Relaxed structures: Cs2AuCuSe2

Films of Cs2AuCuSe2 with (010) faces were cut to different thicknesses. Each has the bulk's composition, and bare surfaces. Indices refer to the conventional cell of the ordered crystal (C2/m). The in-plane lattice was held at the bulk's, and all atoms relaxed.

The (010) surface of Cs2AuCuSe2 (C2/m), 5.4 Å film, relaxed in HSE06:
12
Lattice="5.4717 0.0091 0 -0.2142 15.7515 0 0 0 15.6959" pbc="T T F"
Cs 3.974 3.301 5.894
Cs 1.284 12.459 5.894
Cu 0 0 7.547
Au 2.736 0.005 7.513
Se 1.228 1.931 7.502
Se 4.03 13.83 7.502
Cu -0.107 7.876 8.149
Se 4.137 5.954 8.194
Au 2.629 7.88 8.183
Se 1.121 9.807 8.194
Cs 1.391 4.584 9.802
Cs 3.867 11.177 9.802

The (010) surface of Cs2AuCuSe2 (C2/m), 5.4 Å film, relaxed in PBEsol:
12
Lattice="5.3057 0.0004 0 -0.2322 15.4498 0 0 0 15.6959" pbc="T T F"
Cs 3.832 3.207 5.854
Cs 1.242 12.243 5.854
Au 2.653 0 7.528
Se 1.168 1.937 7.542
Se 3.906 13.513 7.542
Cu 0 0 7.55
Cu -0.116 7.725 8.146
Se 4.022 5.788 8.153
Au 2.537 7.725 8.168
Se 1.052 9.662 8.153
Cs 1.358 4.518 9.842
Cs 3.716 10.932 9.842

The (010) surface of Cs2AuCuSe2 (C2/m), 5.4 Å film, relaxed in r2SCAN:
12
Lattice="5.3646 -0.0052 0 -0.2511 15.6785 0 0 0 15.6959" pbc="T T F"
Cs 3.872 3.212 5.841
Cs 1.242 12.462 5.841
Cu 0 0 7.611
Au 2.682 -0.003 7.585
Se 1.18 1.94 7.599
Se 3.934 13.733 7.599
Se 4.059 5.894 8.097
Cu -0.126 7.839 8.085
Au 2.557 7.837 8.11
Se 1.054 9.779 8.097
Cs 1.368 4.622 9.855
Cs 3.746 11.051 9.855

The (010) surface of Cs2AuCuSe2 (C2/m), 8.1 Å film, relaxed in HSE06:
18
Lattice="5.4717 0.0091 0 -0.2142 15.7515 0 0 0 18.3919" pbc="T T F"
Cu -0.107 7.876 6.326
Au 2.629 7.88 6.393
Se 4.141 5.961 6.518
Se 1.117 9.799 6.518
Cs 3.933 2.721 6.705
Cs 1.324 13.04 6.705
Cu 0 0 9.196
Au 2.736 0.005 9.196
Se 1.22 1.937 9.196
Cs 1.309 6.006 9.196
Cs 3.949 9.755 9.196
Se 4.038 13.824 9.196
Cs 3.933 2.721 11.687
Cs 1.324 13.04 11.687
Se 4.141 5.961 11.874
Se 1.117 9.799 11.874
Au 2.629 7.88 11.999
Cu -0.107 7.876 12.066

The (010) surface of Cs2AuCuSe2 (C2/m), 8.1 Å film, relaxed in PBEsol:
18
Lattice="5.3057 0.0004 0 -0.2322 15.4498 0 0 0 18.3919" pbc="T T F"
Cu -0.116 7.725 6.414
Au 2.537 7.725 6.449
Se 4.026 5.791 6.55
Se 1.047 9.659 6.55
Cs 3.787 2.597 6.738
Cs 1.286 12.853 6.738
Cu 0 0 9.196
Au 2.653 0 9.196
Se 1.158 1.948 9.196
Cs 1.286 5.876 9.196
Cs 3.787 9.574 9.196
Se 3.916 13.502 9.196
Cs 3.787 2.597 11.653
Cs 1.286 12.853 11.653
Se 4.026 5.791 11.842
Se 1.047 9.659 11.842
Au 2.537 7.725 11.942
Cu -0.116 7.725 11.978

The (010) surface of Cs2AuCuSe2 (C2/m), 8.1 Å film, relaxed in r2SCAN:
18
Lattice="5.3646 -0.0052 0 -0.2511 15.6785 0 0 0 18.3919" pbc="T T F"
Cu -0.126 7.839 6.369
Au 2.557 7.837 6.4
Se 4.062 5.895 6.509
Se 1.052 9.778 6.509
Cs 3.83 2.645 6.681
Cs 1.284 13.029 6.681
Cu 0 0 9.196
Au 2.682 -0.003 9.196
Se 1.171 1.95 9.196
Cs 1.302 5.964 9.196
Cs 3.811 9.709 9.196
Se 3.943 13.723 9.196
Cs 3.83 2.645 11.711
Cs 1.284 13.029 11.711
Se 4.062 5.895 11.883
Se 1.052 9.778 11.883
Cu -0.126 7.839 12.023
Au 2.557 7.837 11.992

The (010) surface of Cs2AuCuSe2 (C2/m), 10.8 Å film, relaxed in HSE06:
24
Lattice="5.4717 0.0091 0 -0.2142 15.7515 0 0 0 21.0878" pbc="T T F"
Cs 3.949 2.998 6.109
Cs 1.309 12.763 6.109
Cu -0.107 7.876 7.452
Au 2.629 7.88 7.493
Se 4.14 5.963 7.626
Se 1.117 9.797 7.626
Cu 0 0 8.146
Au 2.736 0.005 8.147
Se 1.223 1.937 8.168
Se 4.035 13.823 8.168
Cs 1.351 5.628 10.022
Cs 3.907 10.133 10.022
Cs 4.014 2.257 11.066
Cs 1.244 13.504 11.066
Se 4.142 5.947 12.92
Cu -0.107 7.876 12.941
Au 2.629 7.88 12.941
Se 1.116 9.813 12.92
Se 1.224 1.922 13.462
Se 4.033 13.839 13.462
Cu 0 0 13.636
Au 2.736 0.005 13.595
Cs 1.416 4.887 14.979
Cs 3.841 10.874 14.979

The (010) surface of Cs2AuCuSe2 (C2/m), 10.8 Å film, relaxed in PBEsol:
24
Lattice="5.3057 0.0004 0 -0.2322 15.4498 0 0 0 21.0878" pbc="T T F"
Cs 3.806 2.861 6.158
Cs 1.267 12.59 6.158
Cu -0.116 7.725 7.516
Au 2.537 7.725 7.531
Se 4.025 5.79 7.637
Se 1.049 9.66 7.637
Cu 0 0 8.236
Au 2.653 0 8.234
Se 1.162 1.948 8.263
Se 3.912 13.502 8.263
Cs 1.321 5.517 10.027
Cs 3.752 9.934 10.027
Cs 3.868 2.209 11.061
Cs 1.205 13.241 11.061
Se 4.028 5.777 12.825
Se 1.046 9.673 12.825
Cu -0.116 7.725 12.852
Au 2.537 7.725 12.854
Se 1.165 1.935 13.451
Se 3.909 13.515 13.451
Cu 0 0 13.572
Au 2.653 0 13.557
Cs 1.383 4.865 14.929
Cs 3.69 10.585 14.929

The (010) surface of Cs2AuCuSe2 (C2/m), 10.8 Å film, relaxed in r2SCAN:
24
Lattice="5.3646 -0.0052 0 -0.2511 15.6785 0 0 0 21.0878" pbc="T T F"
Cs 3.849 2.927 6.089
Cs 1.264 12.747 6.089
Cu -0.126 7.839 7.499
Au 2.557 7.837 7.513
Se 4.061 5.895 7.613
Se 1.053 9.778 7.613
Cu 0 0 8.201
Au 2.682 -0.003 8.197
Se 1.176 1.95 8.224
Se 3.937 13.723 8.224
Cs 1.334 5.575 10.041
Cs 3.779 10.098 10.041
Cs 3.905 2.259 11.047
Cs 1.209 13.415 11.047
Se 4.063 5.884 12.864
Cu -0.126 7.839 12.887
Au 2.557 7.837 12.891
Se 1.051 9.79 12.864
Se 1.178 1.939 13.474
Se 3.935 13.735 13.474
Cu 0 0 13.588
Au 2.682 -0.003 13.575
Cs 1.39 4.907 14.999
Cs 3.724 10.766 14.999
